Relaxed structures from a DFT study of the gas-phase ligand exchange Al(CH3)3 + AlI3 → Al(CH3)2I + Al(CH3)I2

They can include metastable forms and fragments. Learned potentials proposed many of the starting structures.

The products' complex (2 Al, 3 C, 9 H and 3 I atoms, singlet), relaxed in ωB97X-D3(BJ):
17
pbc="F F F"
Al -0.435 0.996 -0.725
C 1.33 -2.192 1.718
H 1.789 -3.119 1.337
H 1.314 -2.251 2.819
H 1.978 -1.348 1.431
C -1.852 1.886 -1.708
H -2.056 2.888 -1.293
H -2.791 1.311 -1.673
H -1.579 2.018 -2.769
C 1.404 1.56 -0.463
H 1.971 0.838 0.145
H 1.451 2.536 0.051
H 1.929 1.667 -1.428
Al -0.459 -1.98 1.017
I -2.227 -3.648 1.425
I -0.364 -1.529 -1.556
I -1.404 0.368 1.671

An intermediate (2 Al, 3 C, 9 H and 3 I atoms, singlet), relaxed in ωB97X-D3(BJ):
17
pbc="F F F"
Al -0.095 0.371 0.633
C 1.43 1.568 0.706
H 2.344 1.089 0.317
H 1.258 2.488 0.121
H 1.636 1.875 1.746
C -0.313 -0.387 -1.394
H -1.388 -0.609 -1.449
H 0.127 -0.722 -2.354
H -0.162 0.706 -1.497
C -1.941 0.732 1.11
H -2.019 1.061 2.16
H -2.376 1.531 0.485
H -2.575 -0.163 0.999
Al 0.772 -1.98 -0.684
I -0.454 -3.971 -1.441
I 0.627 -1.852 1.893
I 3.129 -1.736 -1.349

The reactants' complex (2 Al, 3 C, 9 H and 3 I atoms, singlet), relaxed in ωB97X-D3(BJ):
17
pbc="F F F"
Al 1.035 0.025 -0.504
C 2.396 1.148 0.296
H 3.385 1.037 -0.175
H 2.109 2.212 0.227
H 2.506 0.93 1.373
C 1.166 -1.112 -2.068
H 0.733 -0.597 -2.945
H 0.597 -2.048 -1.945
H 2.206 -1.37 -2.326
C -0.753 0.037 0.391
H -0.722 -0.933 0.915
H -0.732 0.925 1.039
H -1.444 0.074 -0.466
Al -2.768 -0.064 1.375
I -2.178 -0.23 3.768
I -3.737 -2.102 0.369
I -3.799 2.068 0.676
